Relaxed structures from a DFT study of these cases:
- N on O's site with added H near the interface of amorphous Al2O3 on amorphous InGaZnO4
- N on O's site near the interface of amorphous Al2O3 on amorphous InGaZnO4

They can include metastable forms and reference structures, such as a clean host or a free molecule. Learned potentials proposed many of the starting structures, and made any amorphous part.

A periodic cell (Al52Ga20In20NO157Zn20, net moment 1 μB), relaxed in r2SCAN:
270
Lattice="11 0 0 0 11 0 0 0 25.6374" pbc="T T T"
O 7.595 9.49 0.197
Ga 8.331 3.744 0.289
O 0.282 9.902 0.255
In 2.612 3.926 0.494
Zn 6.968 0.246 0.709
Zn 3.562 0.508 0.682
O 5.728 7.191 0.673
O 9.039 5.329 1.043
Ga 5.716 5.298 1.087
In 0.004 6.087 1.063
In 3.596 7.509 1.094
O 1.376 7.692 1.139
In 9.407 9.067 1.071
O 5.842 3.218 1.171
O 3.859 5.382 1.314
O 3.088 2.179 1.636
O 9.089 2.685 1.619
Zn 10.998 2.882 1.647
O 3.326 9.78 1.601
O 0.4 0.96 1.747
Zn 1.448 9.618 1.876
O 0.955 4.472 2.159
O 5.796 0.28 2.34
O 8.77 10.637 2.461
Ga 5.783 2.109 2.573
N 9.46 7.599 2.681
O 6.424 5.549 2.874
Zn 8.479 5.829 2.916
Ga 10.356 0.305 3.101
O 4.301 7.681 3.108
Ga 2.838 2.028 3.436
Zn 8.83 2.884 3.521
O 0.402 9.749 3.533
In 4.277 9.87 3.49
O 1.014 6.738 3.723
O 7.145 2.076 3.822
O 4.585 2.694 3.887
Zn 4.989 4.702 3.98
Ga 1.32 4.885 3.962
O 2.92 0.362 4.145
Ga 10.702 8.012 4.061
In 7.384 10.918 4.156
O 1.607 3.007 4.339
O 9.319 4.566 4.254
Zn 2.857 7.124 4.285
In 6.043 7.318 4.325
O 10.086 1.476 4.496
O 3.188 5.19 4.547
O 6.033 9.385 4.455
Zn 1.618 10.217 5.048
O 7.89 6.927 5.147
O 2.953 8.838 5.136
Ga 5.701 2.42 5.506
O 6.16 4.227 5.538
O 8.778 10.055 5.502
Zn 0.11 2.954 5.66
O 0.836 4.907 5.884
O 10.692 8.159 5.87
O 6.575 0.89 5.952
In 8.275 4.996 5.984
O 5.015 6.813 6.128
In 2.781 4.05 6.373
In 9.763 0.554 6.508
O 4.12 2.324 6.58
In 8.68 8.252 6.681
O 0.829 10.762 6.738
Zn 0.291 6.512 6.774
O 9.701 2.642 7.029
In 3.861 8.289 6.956
Zn 2.711 0.93 7.113
O 1.474 2.536 7.171
O 4.128 10.394 7.321
Zn 5.633 5.393 7.377
O 9.425 6.28 7.428
O 1.752 7.658 7.626
In 6.326 10.83 7.69
O 7.411 4.438 7.809
O 7.019 8.827 7.838
Ga 0.785 9.263 7.855
O 3.976 4.508 8.026
O 8.415 0.417 8.158
In 8.064 2.558 8.52
Ga 4.382 2.715 8.549
O 6.05 1.885 8.643
O 10.091 9.03 8.61
In 0.228 3.052 8.799
Zn 8.526 5.509 9.048
O 3.295 1.174 9.113
O 4.176 8.326 9.068
Ga 3.844 10.218 9.231
O 5.905 6.112 9.267
O 1.919 9.755 9.326
O 10.915 1.115 9.521
Zn 2.234 7.609 9.598
O 9.424 3.804 9.655
In 6.282 8.145 9.678
O 5.657 10.406 9.837
O 1.679 3.892 10.006
In 9.326 10.939 10.018
Zn 1.608 0.506 10.099
Ga 9.972 7.897 10.134
O 8.301 7.066 10.234
Ga 4.675 5.279 10.333
O 4.523 3.412 10.377
O 0.471 6.918 10.383
Zn 6.075 1.291 10.558
O 8.031 1.521 10.591
O 3.184 6.398 10.765
Ga 2.866 2.992 11.186
O 9.746 9.366 11.298
In 1.197 5.316 11.598
O 2.16 1.383 11.682
In 9.183 2.848 11.725
O 3.38 9.352 11.805
O 5.427 5.919 12.011
Zn 7.521 6.275 11.973
Ga 4.216 7.499 11.966
O 5.892 8.475 11.955
O 5.193 1.224 12.242
O 10.955 3.664 12.26
O 8.115 4.533 12.394
Zn 5.005 10.323 12.357
O 2.832 4.218 12.532
O 10.105 1.048 12.738
Ga 0.926 1.257 13.025
Ga 9.797 8.939 13.101
O 8.303 7.748 13.214
Ga 2.29 9.117 13.306
Zn 4.348 4.883 13.423
O 0.547 8.274 13.405
O 3.256 7.355 13.501
O 0.591 5.607 13.64
Ga 5.923 2.031 13.684
O 7.778 2.176 13.753
Ga 6.692 8.437 13.763
O 1.53 10.746 13.895
O 5.871 3.837 14.018
Al 0.066 3.986 14.052
Al 7.75 4.053 14.052
O 6.252 10.191 14.052
O 0.985 2.497 14.334
Al 0.657 6.984 14.639
O 9.495 9.933 14.597
In 9.31 1.066 14.772
O 9.439 3.791 14.835
O 7.475 5.577 15.031
O 3.128 9.239 15.093
O 5.744 7.606 15.215
O 4.132 5.698 15.334
Al 3.654 7.512 15.316
O 5.32 1.446 15.374
O 10.217 7.237 15.607
Al 1.956 10.441 15.631
O 1.983 6.781 15.739
Al 6.189 10.925 15.659
O 3.08 3.402 15.825
Al 5.834 5.687 15.816
Al 8.654 6.489 16.041
Al 1.418 2.517 16.076
O 0.673 4.263 16.078
Al 2.459 5.052 16.075
Al 9.841 8.975 16.066
O 7.83 0.309 16.212
O 2.26 0.995 16.305
Al 4.603 2.76 16.407
O 8.195 8.243 16.357
O 0.485 9.664 16.364
O 10.54 1.866 16.472
Al 9.829 3.571 16.658
O 5.751 4.1 16.771
O 5.541 9.749 16.791
Al 6.521 8.215 16.927
O 8.08 2.805 17.235
O 8.937 5.143 17.188
O 3.971 7.664 17.289
O 6.655 6.388 17.362
Al 7.287 4.321 17.616
O 2.746 10.164 17.706
Al 7.904 1.147 17.767
O 2.531 5.211 17.849
Al 4.204 9.309 17.849
O 4.305 1.936 17.927
Al 2.645 1.052 18.141
O 1.549 2.579 18.054
Al 1.001 9.582 18.075
Al 2.745 6.875 18.33
O 10.327 3.512 18.491
O 10.194 9.093 18.546
O 6.492 0.531 18.645
Al 10.891 1.786 18.627
Al 1.165 4.303 18.632
O 1.385 7.948 18.563
O 6.751 8.499 18.711
O 0.877 0.203 18.824
O 9.327 0.81 18.751
O 0.13 5.747 18.893
Al 7.212 6.784 19.142
Al 9.466 5.045 19.204
O 7.474 4.74 19.327
O 8.951 6.834 19.325
Al 10.704 7.439 19.271
Al 5.128 1.516 19.468
O 4.562 9.345 19.638
Al 9.488 10.298 19.649
Al 6.391 9.968 19.789
O 3.344 0.896 19.891
O 3.47 6.739 19.944
O 1.897 4.235 20.335
O 0.455 1.914 20.436
O 5.963 6.39 20.353
O 5.998 2.802 20.454
O 8.002 10.17 20.51
Al 0.985 0.199 20.71
Al 4.853 7.763 20.746
Al 6.168 4.624 20.787
O 5.577 0.353 20.878
O 9.773 4.707 20.935
O 2.082 9.757 20.852
Al 3.769 10.481 20.945
O 0.113 7.48 21.003
Al 2.961 5.47 21.053
O 10.456 10.367 21.078
Al 1.318 2.988 21.463
O 6.208 8.778 21.467
O 4.391 4.574 21.636
Al 6.607 1.654 21.814
Al 0.062 5.778 21.802
Al 1.676 8.169 21.77
O 3.621 8.222 22.02
O 1.829 6.271 22.149
Al 7.604 9.609 22.137
O 8.275 2.329 22.243
O 7.2 4.847 22.307
Al 8.886 4.182 22.385
O 1.012 0.477 22.527
O 2.708 2.453 22.504
O 0.44 3.957 22.616
O 3.881 10.927 22.761
Al 4.162 3.366 22.914
Al 10.622 10.241 22.865
O 7.002 0.096 23.012
O 9.077 9.069 22.983
O 5.628 2.392 23.128
O 9.795 5.929 23.085
Al 2.481 0.847 23.31
O 0.789 8.867 23.275
O 5.039 6.423 23.632
Al 4.153 7.891 23.648
Al 6.599 5.752 23.718
Al 5.363 10.817 23.747
Al 9.293 7.455 23.755
Al 8.706 1.697 23.863
O 10.009 0.516 24.184
O 9.334 3.521 24.193
O 7.595 7.165 24.194
Al 0.127 3.89 24.31
O 5.365 9.112 24.257
O 4.085 3.471 24.681
O 2.836 8.036 24.786
O 2.155 0.514 24.97
Al 5.725 2.624 25.026
Al 1.054 8.406 25.012
O 6.733 4.613 25.115
O 5.206 0.799 25.232
O 7.517 1.945 25.184
O 1.058 5.106 25.16
O 10.298 7.649 25.21
Al 6.574 8.221 25.205
O 0.59 2.553 25.35
Al 0.449 0.727 25.514

A periodic cell (Al52Ga20In20NO157Zn20, charge +1), relaxed in r2SCAN:
270
Lattice="11 0 0 0 11 0 0 0 25.6374" pbc="T T T"
O 7.594 9.478 0.22
Ga 8.264 3.69 0.279
O 0.267 9.9 0.259
In 2.578 3.959 0.501
Zn 6.949 0.23 0.702
Zn 3.542 0.533 0.683
O 5.716 7.188 0.67
O 8.927 5.25 1.059
Ga 5.711 5.299 1.084
In 3.591 7.514 1.086
O 1.41 7.705 1.143
In 9.399 9.032 1.116
O 5.878 3.225 1.181
In 10.918 6.145 1.168
O 3.855 5.384 1.325
O 3.088 2.208 1.644
O 9.113 2.677 1.619
Zn 0.027 2.889 1.646
O 3.341 9.802 1.607
O 0.417 0.966 1.75
Zn 1.456 9.616 1.86
O 0.923 4.492 2.204
O 5.821 0.29 2.362
N 9.678 7.451 2.546
O 8.78 10.646 2.469
Ga 5.806 2.119 2.584
O 6.418 5.558 2.882
Zn 8.483 5.849 2.931
Ga 10.374 0.302 3.097
O 4.319 7.691 3.108
Ga 2.851 2.03 3.441
Zn 8.858 2.878 3.515
O 0.409 9.743 3.527
In 4.294 9.889 3.488
O 7.162 2.101 3.84
O 1.101 6.755 3.831
O 4.602 2.698 3.897
Zn 5.004 4.701 3.977
Ga 1.342 4.889 3.985
Ga 10.706 7.986 4.021
In 7.393 10.924 4.147
O 2.934 0.37 4.168
O 9.331 4.558 4.254
Zn 2.923 7.123 4.309
In 6.063 7.329 4.311
O 1.652 3.017 4.378
O 10.113 1.481 4.495
O 6.042 9.39 4.465
O 3.218 5.192 4.569
Zn 1.622 10.201 5.031
O 7.918 6.912 5.103
O 2.984 8.847 5.136
Ga 5.707 2.418 5.512
O 8.776 10.065 5.502
O 6.162 4.234 5.565
Zn 0.126 2.948 5.663
O 10.68 8.158 5.839
O 6.575 0.888 5.949
O 0.844 4.896 5.909
In 8.304 4.992 5.983
O 5.041 6.82 6.127
In 2.788 4.042 6.387
In 9.774 0.557 6.497
O 4.13 2.325 6.597
Zn 0.301 6.528 6.742
In 8.683 8.255 6.653
O 0.841 10.761 6.728
O 9.708 2.646 7.032
In 3.877 8.288 6.962
Zn 2.715 0.921 7.107
O 1.484 2.528 7.189
O 4.135 10.388 7.329
Zn 5.652 5.378 7.353
O 9.428 6.285 7.42
O 1.759 7.669 7.613
In 6.336 10.82 7.677
O 7.425 4.44 7.809
O 7.024 8.814 7.822
Ga 0.792 9.27 7.851
O 3.994 4.511 8.047
O 8.421 0.416 8.145
In 8.07 2.548 8.521
O 6.059 1.878 8.65
Ga 4.389 2.699 8.556
O 10.096 9.037 8.604
In 0.224 3.051 8.798
Zn 8.544 5.507 9.042
O 3.301 1.162 9.121
O 4.177 8.319 9.08
O 5.902 6.112 9.241
Ga 3.849 10.217 9.238
O 1.921 9.752 9.329
O 10.918 1.119 9.535
Zn 2.228 7.619 9.589
O 9.419 3.801 9.663
In 6.294 8.147 9.671
O 5.672 10.39 9.827
O 1.665 3.893 10.024
In 9.334 10.922 9.993
Zn 1.61 0.503 10.103
Ga 9.969 7.9 10.123
O 8.3 7.061 10.227
Ga 4.646 5.271 10.275
O 4.512 3.407 10.38
O 0.469 6.921 10.364
Zn 6.089 1.263 10.556
O 8.04 1.5 10.588
O 3.17 6.392 10.753
Ga 2.861 2.988 11.186
O 9.744 9.362 11.292
In 1.189 5.338 11.592
O 2.156 1.386 11.687
In 9.174 2.819 11.735
O 3.385 9.351 11.802
Ga 4.215 7.498 11.948
O 5.419 5.896 11.972
Zn 7.519 6.279 11.967
O 5.897 8.454 11.951
O 5.197 1.214 12.233
O 10.922 3.702 12.269
O 8.125 4.538 12.39
Zn 5.006 10.313 12.373
O 2.833 4.229 12.532
O 10.117 1.059 12.751
Ga 0.938 1.238 13.044
Ga 9.798 8.932 13.093
O 8.303 7.74 13.207
Ga 2.297 9.114 13.307
Zn 4.361 4.897 13.408
O 0.552 8.275 13.396
O 3.269 7.345 13.489
O 0.601 5.617 13.629
Ga 5.928 2.027 13.67
O 7.786 2.181 13.739
Ga 6.696 8.432 13.767
O 1.539 10.738 13.909
O 5.878 3.84 13.983
O 6.251 10.187 14.049
Al 0.07 4.006 14.077
Al 7.755 4.059 14.054
O 1.013 2.52 14.309
Al 0.66 6.991 14.636
O 9.489 9.928 14.585
In 9.304 1.057 14.775
O 9.435 3.806 14.833
O 7.469 5.58 15.026
O 3.135 9.232 15.085
O 5.743 7.607 15.217
O 4.138 5.694 15.323
Al 3.662 7.509 15.312
O 5.324 1.453 15.361
O 10.217 7.235 15.598
O 1.989 6.782 15.73
Al 1.967 10.43 15.652
Al 6.183 10.926 15.657
O 3.08 3.405 15.824
Al 5.834 5.697 15.825
Al 8.655 6.487 16.035
Al 1.418 2.52 16.067
O 0.672 4.269 16.051
Al 2.461 5.054 16.072
Al 9.839 8.973 16.055
O 7.825 0.308 16.209
O 2.256 0.999 16.3
O 10.54 1.874 16.439
Al 4.601 2.758 16.405
O 8.196 8.24 16.352
O 0.478 9.661 16.365
Al 9.818 3.569 16.656
O 5.755 4.099 16.757
O 5.537 9.749 16.789
Al 6.525 8.221 16.932
O 8.08 2.804 17.229
O 8.934 5.145 17.187
O 3.97 7.66 17.288
O 6.652 6.39 17.364
Al 7.285 4.319 17.616
O 2.735 10.157 17.683
Al 7.9 1.147 17.767
O 2.519 5.213 17.847
Al 4.199 9.308 17.846
O 4.301 1.934 17.92
Al 2.639 1.054 18.138
O 1.542 2.582 18.051
Al 0.99 9.582 18.079
Al 2.742 6.876 18.331
O 10.323 3.511 18.485
O 6.489 0.533 18.644
Al 10.892 1.789 18.645
Al 1.165 4.3 18.643
O 1.376 7.944 18.559
O 10.189 9.092 18.556
O 9.33 0.81 18.744
O 6.758 8.503 18.712
O 0.879 0.207 18.825
O 0.122 5.742 18.904
Al 7.207 6.786 19.145
Al 9.456 5.035 19.217
O 7.473 4.737 19.327
O 8.949 6.828 19.339
Al 10.697 7.439 19.266
Al 5.12 1.515 19.465
O 4.557 9.345 19.632
Al 9.479 10.301 19.654
Al 6.387 9.969 19.791
O 3.341 0.891 19.882
O 3.46 6.74 19.947
O 1.88 4.241 20.346
O 5.95 6.388 20.344
O 0.448 1.919 20.445
O 5.981 2.805 20.45
O 7.995 10.182 20.515
Al 0.98 0.2 20.716
Al 4.847 7.765 20.746
Al 6.151 4.623 20.783
O 2.077 9.76 20.847
O 5.569 0.353 20.879
O 9.776 4.685 20.944
Al 3.766 10.481 20.948
O 0.119 7.466 21.002
Al 2.955 5.473 21.057
O 10.454 10.359 21.078
Al 1.304 2.993 21.483
O 6.203 8.779 21.462
O 4.378 4.575 21.642
Al 6.589 1.659 21.812
Al 0.056 5.758 21.825
Al 1.679 8.186 21.782
O 3.616 8.239 22.016
O 1.822 6.285 22.15
Al 7.595 9.614 22.141
O 8.255 2.331 22.234
O 7.182 4.852 22.295
Al 8.859 4.18 22.389
O 1.003 0.475 22.529
O 2.699 2.448 22.499
O 0.462 3.985 22.648
O 3.874 10.929 22.766
Al 4.142 3.367 22.92
Al 10.611 10.238 22.871
O 6.998 0.105 23.019
O 9.065 9.064 22.981
O 5.607 2.391 23.132
O 9.771 5.927 23.078
Al 2.471 0.848 23.314
O 0.782 8.867 23.273
O 5.022 6.441 23.615
Al 4.15 7.915 23.645
Al 6.575 5.754 23.706
Al 8.69 1.686 23.848
Al 9.28 7.452 23.762
Al 5.355 10.833 23.755
O 9.998 0.516 24.178
O 9.309 3.516 24.182
O 7.582 7.153 24.203
Al 0.089 3.916 24.338
O 5.368 9.125 24.262
O 4.05 3.469 24.69
O 2.829 8.049 24.776
O 2.143 0.52 24.973
Al 5.704 2.646 25.024
Al 1.038 8.394 25.018
O 6.665 4.586 25.076
O 5.201 0.811 25.245
O 7.51 1.945 25.184
O 0.974 5.135 25.236
O 10.295 7.642 25.201
Al 6.572 8.222 25.208
O 0.576 2.561 25.349
Al 0.435 0.725 25.514

A periodic cell (Al52Ga20In20NO157Zn20, charge +3, net moment 2 μB), relaxed in r2SCAN:
270
Lattice="11 0 0 0 11 0 0 0 25.6374" pbc="T T T"
O 7.55 9.364 0.241
O 0.457 10.077 0.257
In 2.502 3.866 0.415
Zn 3.437 0.589 0.683
O 5.784 7.065 0.679
In 9.506 9.459 0.837
Zn 6.434 10.741 0.847
O 5.72 3.091 1.127
Ga 5.614 5.159 1.061
In 3.679 7.484 1.059
O 1.516 7.845 1.138
O 3.773 5.34 1.239
O 9.108 4.291 1.261
In 0.235 6.231 1.265
Zn 10.674 3.094 1.54
O 10.835 1.182 1.614
O 3.507 9.834 1.554
O 2.894 2.189 1.655
Zn 1.621 9.692 1.878
O 0.819 4.479 2.251
O 8.495 7.174 2.5
N 9.668 7.519 2.513
O 5.923 0.193 2.622
Ga 5.993 2.078 2.6
O 8.884 10.364 2.651
O 6.374 5.269 2.845
Zn 8.123 4.241 2.981
O 4.407 7.646 3.074
Ga 10.37 0.341 3.188
O 7.677 2.278 3.227
Ga 2.874 2.037 3.469
O 0.504 9.765 3.472
In 4.317 9.806 3.541
O 1.182 6.776 3.609
O 4.696 2.559 3.864
O 2.903 0.307 4.016
Ga 1.372 4.879 3.972
Zn 4.976 4.609 4.084
In 6.23 7.157 4.124
Ga 10.942 8.031 4.064
In 7.466 10.637 4.222
O 1.678 3.004 4.425
Zn 3.054 7.088 4.44
O 9.279 4.109 4.557
O 3.204 5.155 4.569
O 10.222 1.244 4.74
O 6.016 9.227 4.658
Zn 8.443 2.295 5.031
Zn 1.731 10.181 5.066
O 7.985 6.951 5.16
O 3.124 8.837 5.198
O 6.227 4.051 5.525
Ga 5.472 2.373 5.643
Zn 10.953 3.026 5.59
O 6.763 1.079 5.72
O 0.763 4.964 5.797
O 10.703 8.167 5.809
O 5.14 6.657 5.945
O 8.679 10.15 5.861
In 8.272 5.087 6.064
In 2.636 4.083 6.412
O 3.895 2.281 6.551
In 4.67 8.492 6.727
Zn 0.263 6.507 6.828
In 8.72 8.242 6.756
O 0.997 10.696 6.771
In 9.963 0.432 6.95
O 9.347 2.499 6.867
Zn 2.471 1.021 7.175
O 1.228 2.645 7.202
O 4.456 10.524 7.212
Zn 5.606 5.425 7.442
O 9.425 6.297 7.473
O 1.716 7.504 7.605
In 6.538 10.91 7.646
O 6.856 8.763 7.712
O 7.373 4.523 7.866
Ga 0.927 9.139 7.863
O 3.958 4.481 7.961
O 8.427 0.388 8.441
O 6.016 1.92 8.481
Ga 4.33 2.726 8.547
O 10.168 8.975 8.471
In 8.023 2.626 8.557
O 4.257 8.332 8.848
O 3.261 1.187 9.021
In 0.283 3.116 8.997
Ga 3.924 10.221 9.048
Zn 8.481 5.587 9.102
O 10.922 1.045 9.26
O 5.905 6.138 9.323
O 2.048 9.755 9.256
Zn 2.421 7.439 9.398
O 9.449 3.864 9.63
In 6.278 8.202 9.705
O 5.652 10.445 9.841
Zn 1.617 0.451 10.036
O 1.777 3.972 10.054
Ga 10.033 7.962 10.074
O 8.309 7.177 10.22
In 9.362 0.232 10.426
O 4.555 3.401 10.373
Ga 4.752 5.276 10.445
O 0.503 6.937 10.362
Zn 5.992 1.341 10.515
O 7.895 1.781 10.618
O 3.247 6.412 10.767
Ga 2.904 3.014 11.244
O 9.788 9.395 11.267
O 2.092 1.415 11.591
In 1.232 5.402 11.64
In 9.114 3.044 11.747
O 3.376 9.349 11.823
Zn 7.522 6.415 11.996
Ga 4.21 7.531 12.003
O 5.893 8.495 11.959
O 5.439 5.946 12.091
O 5.144 1.263 12.232
O 10.958 3.703 12.255
Zn 4.972 10.357 12.326
O 10.072 1.046 12.358
O 8.098 4.68 12.452
O 2.841 4.23 12.582
Ga 0.85 1.249 12.922
Ga 9.795 8.969 13.069
O 8.287 7.83 13.239
Ga 2.253 9.118 13.283
O 0.516 8.279 13.406
Zn 4.35 4.907 13.484
O 3.214 7.346 13.509
Ga 5.934 2.031 13.666
O 7.812 2.206 13.705
O 0.585 5.615 13.662
Ga 6.664 8.492 13.791
O 1.45 10.757 13.826
O 5.872 3.828 14.025
Al 0.021 4.006 14.069
Al 7.706 4.12 14.081
O 6.217 10.243 14.051
O 0.732 2.378 14.334
O 9.497 10.046 14.531
Al 0.62 7.003 14.651
In 9.277 1.149 14.827
O 9.385 3.818 14.854
O 7.427 5.624 15.066
O 3.046 9.26 15.079
O 5.706 7.651 15.233
Al 3.602 7.54 15.321
O 5.313 1.488 15.364
O 4.1 5.72 15.354
O 10.167 7.284 15.586
Al 1.859 10.462 15.574
Al 6.151 10.961 15.665
O 3.019 3.399 15.768
O 1.94 6.797 15.755
Al 5.794 5.748 15.86
O 0.631 4.255 16.02
Al 9.787 9.033 15.991
Al 1.353 2.51 16.06
Al 2.416 5.058 16.05
Al 8.616 6.536 16.059
O 7.798 0.337 16.228
O 2.188 0.991 16.282
O 8.157 8.31 16.333
Al 4.564 2.796 16.381
O 0.412 9.702 16.368
O 10.48 1.894 16.535
Al 9.787 3.613 16.684
O 5.706 4.144 16.795
O 5.503 9.794 16.807
Al 6.493 8.27 16.935
O 8.046 2.835 17.236
O 8.921 5.187 17.203
O 3.939 7.695 17.273
O 6.649 6.435 17.385
Al 7.264 4.354 17.617
O 2.689 10.18 17.729
Al 7.866 1.179 17.783
O 2.476 5.222 17.821
Al 4.153 9.339 17.841
O 4.243 1.939 17.884
O 1.506 2.589 18.042
Al 2.589 1.048 18.119
Al 0.947 9.597 18.08
Al 2.711 6.888 18.298
O 10.295 3.549 18.526
Al 10.847 1.808 18.624
O 1.349 7.953 18.564
O 10.178 9.11 18.612
O 6.455 0.557 18.677
Al 1.16 4.307 18.657
O 6.754 8.54 18.72
O 0.825 0.226 18.843
O 9.274 0.846 18.789
O 0.133 5.741 19.041
Al 7.212 6.831 19.142
O 7.465 4.726 19.341
Al 9.449 5.061 19.275
Al 10.69 7.462 19.317
Al 5.044 1.508 19.419
O 8.94 6.84 19.366
O 4.554 9.361 19.631
Al 9.459 10.326 19.667
Al 6.375 9.992 19.79
O 3.338 0.869 19.875
O 3.499 6.744 19.889
O 1.976 4.215 20.294
O 5.967 6.41 20.345
O 5.9 2.818 20.397
O 0.425 1.952 20.463
O 7.977 10.174 20.54
Al 0.933 0.232 20.725
Al 6.113 4.643 20.718
Al 4.846 7.778 20.699
O 5.554 0.339 20.927
O 2.024 9.783 20.867
Al 2.992 5.482 21.004
Al 3.721 10.442 20.955
O 9.711 4.742 21.059
O 0.078 7.518 21.052
O 10.406 10.405 21.113
Al 1.358 3.019 21.441
O 6.196 8.76 21.491
Al 6.485 1.689 21.69
O 4.404 4.595 21.655
Al 0.133 5.798 21.819
Al 1.666 8.183 21.761
O 3.636 8.3 21.972
O 1.907 6.341 22.077
Al 7.63 9.511 22.126
O 8.185 2.134 22.176
Al 8.729 3.88 22.222
O 7.144 4.729 22.239
O 2.747 2.399 22.399
O 0.968 0.475 22.573
O 0.631 4.072 22.597
O 3.842 10.886 22.811
Al 4.146 3.334 22.875
Al 10.635 10.212 22.866
O 9.096 9.024 23.017
O 5.578 2.271 23.118
O 7.082 10.985 23.139
Al 2.46 0.879 23.29
O 0.796 8.867 23.313
O 10.302 6.063 23.368
Al 6.618 5.709 23.619
O 5.133 6.517 23.602
Al 4.182 7.937 23.587
Al 8.364 1.19 23.726
Al 5.352 10.773 23.727
Al 9.438 7.465 23.839
O 9.257 3.809 23.939
O 9.895 0.409 24.213
Al 0 4.328 24.193
O 7.725 7.023 24.183
O 5.426 9.085 24.277
O 4.03 3.395 24.643
O 2.906 8.081 24.76
O 2.092 0.825 24.973
Al 5.648 2.538 25.018
O 6.604 4.582 25.035
Al 1.153 8.481 25.03
O 7.526 1.986 25.085
Al 6.604 8.045 25.141
O 5.197 0.707 25.276
O 0.344 2.799 25.268
O 1.078 5.262 25.272
Al 0.345 0.96 25.437
Ga 8.209 3.692 25.445
O 10.301 7.785 25.391
